Relaxed structures: Ba3SeO6

In Ba3SeO6, every Ba atom was replaced by Ca or Pb. Each began in the structure of Ba3SeO6, and the atoms and the lattice relaxed within its symmetry.

Ba3SeO6 (R-3), relaxed in SCAN+rVV10 (VASP):
{"group": "R-3", "cell": {"a": 6.107, "c": 14.554}, "sites": [["Ba", "3a", 0, 0, 0], ["Ba", "6c", 0, 0, 0.2531], ["O", "18f", 0.0576, 0.4824, 0.2388], ["Se", "3b", 0, 0, 0.5]]}

Ba3SeO6 (R-3), relaxed in r2SCAN+rVV10 (VASP):
{"group": "R-3", "cell": {"a": 6.103, "c": 14.559}, "sites": [["Ba", "3a", 0, 0, 0], ["Ba", "6c", 0, 0, 0.2526], ["O", "18f", 0.0578, 0.483, 0.2386], ["Se", "3b", 0, 0, 0.5]]}

Ba3SeO6 (R-3), relaxed in WC (SIESTA):
{"group": "R-3", "cell": {"a": 6.165, "c": 14.456}, "sites": [["Ba", "3a", 0, 0, 0], ["Ba", "6c", 0, 0, 0.2547], ["O", "18f", 0.0549, 0.47, 0.2413], ["Se", "3b", 0, 0, 0.5]]}

Ca3SeO6 (R-3), relaxed in PBEsol (VASP):
{"group": "R-3", "cell": {"a": 5.644, "c": 13.228}, "sites": [["Ca", "3a", 0, 0, 0], ["Ca", "6c", 0, 0, 0.2641], ["O", "18f", 0.0497, 0.435, 0.2464], ["Se", "3b", 0, 0, 0.5]]}

Ca3SeO6 (R-3), relaxed in SCAN+rVV10 (VASP):
{"group": "R-3", "cell": {"a": 5.638, "c": 13.207}, "sites": [["Ca", "3a", 0, 0, 0], ["Ca", "6c", 0, 0, 0.2611], ["O", "18f", 0.0491, 0.4378, 0.2457], ["Se", "3b", 0, 0, 0.5]]}

Ca3SeO6 (R-3), relaxed in r2SCAN+rVV10 (VASP):
{"group": "R-3", "cell": {"a": 5.639, "c": 13.213}, "sites": [["Ca", "3a", 0, 0, 0], ["Ca", "6c", 0, 0, 0.2617], ["O", "18f", 0.0496, 0.4381, 0.2456], ["Se", "3b", 0, 0, 0.5]]}

Ca3SeO6 (R-3), relaxed in WC (SIESTA):
{"group": "R-3", "cell": {"a": 5.689, "c": 13.26}, "sites": [["Ca", "3a", 0, 0, 0], ["Ca", "6c", 0, 0, 0.2644], ["O", "18f", 0.0467, 0.4302, 0.2481], ["Se", "3b", 0, 0, 0.5]]}

Pb3SeO6 (R-3), relaxed in PBEsol (VASP) (doubtful: two programs disagree under PBEsol):
{"group": "R-3", "cell": {"a": 6.157, "c": 13.214}, "sites": [["O", "18f", 0.05, 0.2603, 0.5831], ["Pb", "3a", 0, 0, 0], ["Pb", "6c", 0, 0, 0.2647], ["Se", "3b", 0, 0, 0.5]]}

Pb3SeO6 (R-3), relaxed in r2SCAN (VASP) (doubtful: two programs disagree under PBEsol):
{"group": "R-3", "cell": {"a": 6.187, "c": 13.236}, "sites": [["O", "18f", 0.0508, 0.2579, 0.5825], ["Pb", "3a", 0, 0, 0], ["Pb", "6c", 0, 0, 0.2656], ["Se", "3b", 0, 0, 0.5]]}

Pb3SeO6 (R-3), relaxed in SCAN+rVV10 (VASP):
{"group": "R-3", "cell": {"a": 6.162, "c": 13.158}, "sites": [["O", "18f", 0.0493, 0.2585, 0.5831], ["Pb", "3a", 0, 0, 0], ["Pb", "6c", 0, 0, 0.2641], ["Se", "3b", 0, 0, 0.5]]}

Pb3SeO6 (R-3), relaxed in r2SCAN+rVV10 (VASP):
{"group": "R-3", "cell": {"a": 6.158, "c": 13.166}, "sites": [["O", "18f", 0.0504, 0.2587, 0.5827], ["Pb", "3a", 0, 0, 0], ["Pb", "6c", 0, 0, 0.2639], ["Se", "3b", 0, 0, 0.5]]}

Pb3SeO6 (R-3), relaxed in WC (SIESTA):
{"group": "R-3", "cell": {"a": 6.187, "c": 13.361}, "sites": [["O", "18f", 0.0489, 0.2651, 0.5848], ["Pb", "3a", 0, 0, 0], ["Pb", "6c", 0, 0, 0.2629], ["Se", "3b", 0, 0, 0.5]]}

Pb3SeO6 (R-3), held on the lattice of Ba3SeO6, relaxed in HSE06 (VASP):
{"group": "R-3", "cell": {"a": 6.117, "c": 14.53}, "sites": [["O", "18f", 0.0577, 0.2621, 0.5766], ["Pb", "3a", 0, 0, 0], ["Pb", "6c", 0, 0, 0.2787], ["Se", "3b", 0, 0, 0.5]]}

Pb3SeO6 (R-3), held on the lattice of Ba3SeO6, relaxed in PBEsol (VASP):
{"group": "R-3", "cell": {"a": 6.104, "c": 14.457}, "sites": [["O", "18f", 0.0559, 0.2661, 0.5779], ["Pb", "3a", 0, 0, 0], ["Pb", "6c", 0, 0, 0.2755], ["Se", "3b", 0, 0, 0.5]]}

Pb3SeO6 (R-3), held on the lattice of Ba3SeO6, relaxed in r2SCAN (VASP):
{"group": "R-3", "cell": {"a": 6.129, "c": 14.605}, "sites": [["O", "18f", 0.0567, 0.2641, 0.5768], ["Pb", "3a", 0, 0, 0], ["Pb", "6c", 0, 0, 0.2762], ["Se", "3b", 0, 0, 0.5]]}

Pb3SeO6 (R-3), held on the lattice of Ba3SeO6, relaxed in SCAN+rVV10 (VASP):
{"group": "R-3", "cell": {"a": 6.108, "c": 14.551}, "sites": [["O", "18f", 0.0557, 0.265, 0.5773], ["Pb", "3a", 0, 0, 0], ["Pb", "6c", 0, 0, 0.2749], ["Se", "3b", 0, 0, 0.5]]}

Pb3SeO6 (R-3), held on the lattice of Ba3SeO6, relaxed in r2SCAN+rVV10 (VASP):
{"group": "R-3", "cell": {"a": 6.102, "c": 14.56}, "sites": [["O", "18f", 0.0571, 0.2654, 0.5767], ["Pb", "3a", 0, 0, 0], ["Pb", "6c", 0, 0, 0.2738], ["Se", "3b", 0, 0, 0.5]]}

Pb3SeO6 (R-3), held on the lattice of Ba3SeO6, relaxed in WC (SIESTA):
{"group": "R-3", "cell": {"a": 6.166, "c": 14.455}, "sites": [["O", "18f", 0.0542, 0.2696, 0.581], ["Pb", "3a", 0, 0, 0], ["Pb", "6c", 0, 0, 0.2736], ["Se", "3b", 0, 0, 0.5]]}
